Relaxed structures from a DFT study of SiOH adsorbed on Mo/Si-terminated tetragonal MoSi2(110)

They can include metastable forms and reference structures, such as a clean host or a free molecule. Learned potentials proposed many of the starting structures, and made any amorphous part.

A slab (HMo28OSi57), relaxed in rev-vdW-DF2 with the first 42 atoms held:
87
Lattice="12.0174 0 0 -6.0044 10.4182 0 0 0 22.5" pbc="T T F"
Si 10.746 0.245 6
Mo 8.155 0.744 6
Si 5.564 1.243 6
Si 3.021 1.733 6
Mo 0.43 2.232 6
Si 9.857 2.732 6
Si 7.314 3.222 6
Mo 4.723 3.721 6
Si 2.132 4.22 6
Si -0.411 4.71 6
Mo -3.002 5.209 6
Si 6.424 5.708 6
Si 3.881 6.198 6
Mo 1.29 6.697 6
Si -1.301 7.197 6
Si -3.844 7.686 6
Mo 5.583 8.186 6
Si 2.992 8.685 6
Si 0.449 9.175 6
Mo -2.142 9.674 6
Si -4.733 10.173 6
Mo 0 0 8.274
Si 9.426 0.499 8.274
Si 6.884 0.989 8.274
Mo 4.293 1.488 8.274
Si 1.702 1.988 8.274
Si -0.841 2.477 8.274
Mo 8.585 2.977 8.274
Si 5.994 3.476 8.274
Si 3.451 3.966 8.274
Mo 0.86 4.465 8.274
Si -1.731 4.964 8.274
Si 7.744 5.454 8.274
Mo 5.153 5.953 8.274
Si 2.562 6.452 8.274
Si 0.019 6.942 8.274
Mo -2.572 7.441 8.274
Si 6.854 7.941 8.274
Si 4.312 8.431 8.274
Mo 1.721 8.93 8.274
Si -0.871 9.429 8.274
Si -3.413 9.919 8.274
Si 10.768 0.238 10.533
Si 5.542 1.248 10.533
Si 3.003 1.739 10.55
Mo 0.431 2.24 10.51
Mo 4.718 3.728 10.509
Mo -3.001 5.215 10.502
Mo 1.289 6.69 10.5
Mo 5.588 8.179 10.509
Mo -2.142 9.667 10.511
Mo 8.155 0.743 10.59
Si 9.855 2.736 10.601
Si 7.315 3.227 10.6
Si 2.131 4.226 10.566
Si -0.418 4.712 10.563
Si 6.429 5.704 10.563
Si 3.878 6.203 10.563
Si -1.295 7.194 10.564
Si -3.844 7.681 10.568
Si 2.99 8.68 10.605
Si 0.45 9.171 10.607
Si -4.714 10.168 10.55
Mo 4.242 1.504 12.689
Mo 0.858 4.495 12.712
Mo 5.153 5.955 12.712
Mo -2.571 7.413 12.712
Mo -5.953 10.407 12.688
Si 9.633 0.483 12.808
Si 6.688 1.056 12.808
Si 1.664 2.001 12.828
Mo 8.582 2.961 12.788
Si 5.929 3.496 12.845
Si 3.46 3.975 12.813
Si -1.765 4.939 12.803
Si 7.771 5.425 12.805
Si 2.541 6.481 12.802
Si 0.05 6.969 12.799
Si 6.841 7.937 12.817
Si 4.377 8.422 12.846
Mo 1.722 8.93 12.8
Si -3.373 9.907 12.83
Si -0.777 2.482 12.858
Si -0.932 9.433 12.86
Si 8.137 0.652 14.501
O 8.142 0.663 16.161
H 8.314 1.52 16.585

A slab (HMo28OSi57), relaxed in rev-vdW-DF2 with the first 42 atoms held:
87
Lattice="12.0174 0 0 -6.0044 10.4182 0 0 0 22.5" pbc="T T F"
Si 10.746 0.245 6
Mo 8.155 0.744 6
Si 5.564 1.243 6
Si 3.021 1.733 6
Mo 0.43 2.232 6
Si 9.857 2.732 6
Si 7.314 3.222 6
Mo 4.723 3.721 6
Si 2.132 4.22 6
Si -0.411 4.71 6
Mo -3.002 5.209 6
Si 6.424 5.708 6
Si 3.881 6.198 6
Mo 1.29 6.697 6
Si -1.301 7.197 6
Si -3.844 7.686 6
Mo 5.583 8.186 6
Si 2.992 8.685 6
Si 0.449 9.175 6
Mo -2.142 9.674 6
Si -4.733 10.173 6
Mo 0 0 8.274
Si 9.426 0.499 8.274
Si 6.884 0.989 8.274
Mo 4.293 1.488 8.274
Si 1.702 1.988 8.274
Si -0.841 2.477 8.274
Mo 8.585 2.977 8.274
Si 5.994 3.476 8.274
Si 3.451 3.966 8.274
Mo 0.86 4.465 8.274
Si -1.731 4.964 8.274
Si 7.744 5.454 8.274
Mo 5.153 5.953 8.274
Si 2.562 6.452 8.274
Si 0.019 6.942 8.274
Mo -2.572 7.441 8.274
Si 6.854 7.941 8.274
Si 4.312 8.431 8.274
Mo 1.721 8.93 8.274
Si -0.871 9.429 8.274
Si -3.413 9.919 8.274
Mo 8.161 0.738 10.509
Mo 0.43 2.226 10.511
Si 7.336 3.215 10.533
Si 2.109 4.224 10.533
Si -0.429 4.716 10.55
Mo -3.002 5.217 10.51
Mo 1.286 6.705 10.509
Mo 5.584 8.191 10.502
Mo -2.143 9.667 10.501
Si 10.746 0.24 10.568
Si 5.562 1.238 10.605
Si 3.022 1.729 10.607
Si 9.876 2.727 10.55
Mo 4.723 3.72 10.59
Si 6.423 5.712 10.601
Si 3.883 6.204 10.6
Si -1.301 7.203 10.566
Si -3.85 7.689 10.563
Si 2.996 8.681 10.563
Si 0.445 9.18 10.563
Si -4.727 10.171 10.564
Mo 8.637 2.966 12.688
Mo 0.81 4.481 12.688
Mo -2.574 7.472 12.712
Mo 1.721 8.932 12.712
Mo 6.015 10.39 12.712
Si 9.414 0.496 12.817
Si 6.949 0.981 12.846
Mo 4.294 1.49 12.8
Si -0.8 2.466 12.831
Si 6.201 3.459 12.809
Si 3.255 4.033 12.807
Si -1.769 4.978 12.828
Mo 5.149 5.938 12.788
Si 2.496 6.473 12.845
Si 0.028 6.952 12.813
Si 6.82 7.917 12.803
Si 4.338 8.402 12.806
Si -0.892 9.457 12.802
Si -3.383 9.945 12.8
Si 1.639 1.992 12.86
Si 7.808 5.459 12.858
Si 4.703 3.626 14.5
O 4.699 3.627 16.159
H 4.871 4.48 16.591

A slab (HMo28OSi57), relaxed in rev-vdW-DF2 with the first 42 atoms held:
87
Lattice="12.0174 0 0 -6.0044 10.4182 0 0 0 22.5" pbc="T T F"
Si 10.746 0.245 6
Mo 8.155 0.744 6
Si 5.564 1.243 6
Si 3.021 1.733 6
Mo 0.43 2.232 6
Si 9.857 2.732 6
Si 7.314 3.222 6
Mo 4.723 3.721 6
Si 2.132 4.22 6
Si -0.411 4.71 6
Mo -3.002 5.209 6
Si 6.424 5.708 6
Si 3.881 6.198 6
Mo 1.29 6.697 6
Si -1.301 7.197 6
Si -3.844 7.686 6
Mo 5.583 8.186 6
Si 2.992 8.685 6
Si 0.449 9.175 6
Mo -2.142 9.674 6
Si -4.733 10.173 6
Mo 0 0 8.274
Si 9.426 0.499 8.274
Si 6.884 0.989 8.274
Mo 4.293 1.488 8.274
Si 1.702 1.988 8.274
Si -0.841 2.477 8.274
Mo 8.585 2.977 8.274
Si 5.994 3.476 8.274
Si 3.451 3.966 8.274
Mo 0.86 4.465 8.274
Si -1.731 4.964 8.274
Si 7.744 5.454 8.274
Mo 5.153 5.953 8.274
Si 2.562 6.452 8.274
Si 0.019 6.942 8.274
Mo -2.572 7.441 8.274
Si 6.854 7.941 8.274
Si 4.312 8.431 8.274
Mo 1.721 8.93 8.274
Si -0.871 9.429 8.274
Si -3.413 9.919 8.274
Mo 8.159 0.742 10.523
Mo 0.439 2.225 10.532
Mo 4.722 3.721 10.507
Mo 9.007 5.215 10.534
Mo 1.286 6.699 10.524
Si -3.853 7.699 10.546
Mo 5.576 8.168 10.496
Mo -2.135 9.693 10.497
Si -4.723 10.16 10.546
Si 10.744 0.226 10.559
Si 5.574 1.25 10.561
Si 3.02 1.743 10.572
Si 9.862 2.736 10.611
Si 7.321 3.224 10.579
Si 2.123 4.218 10.581
Si -0.417 4.704 10.606
Si 6.426 5.699 10.573
Si 3.872 6.191 10.561
Si -1.299 7.216 10.56
Si 2.992 8.673 10.564
Si 0.45 9.186 10.564
Mo 4.317 1.525 12.711
Mo 5.13 5.918 12.711
Mo -2.604 7.526 12.692
Mo 1.721 8.929 12.711
Mo 6.046 10.335 12.691
Si 9.413 0.452 12.842
Si 6.935 1.015 12.835
Si -0.792 2.236 12.844
Mo 8.653 2.96 12.799
Si 6.009 3.473 12.801
Si 3.439 3.97 12.804
Mo 0.788 4.477 12.794
Si -1.767 5.213 12.842
Si 2.512 6.421 12.836
Si 0.035 6.991 12.843
Si 6.824 7.873 12.794
Si 4.337 8.399 12.802
Si -0.895 9.463 12.803
Si -3.382 9.987 12.793
Si 1.705 1.958 12.873
Si 7.743 5.486 12.876
Si -1.326 3.711 14.48
O -1.352 3.702 16.142
H -0.555 4.042 16.583
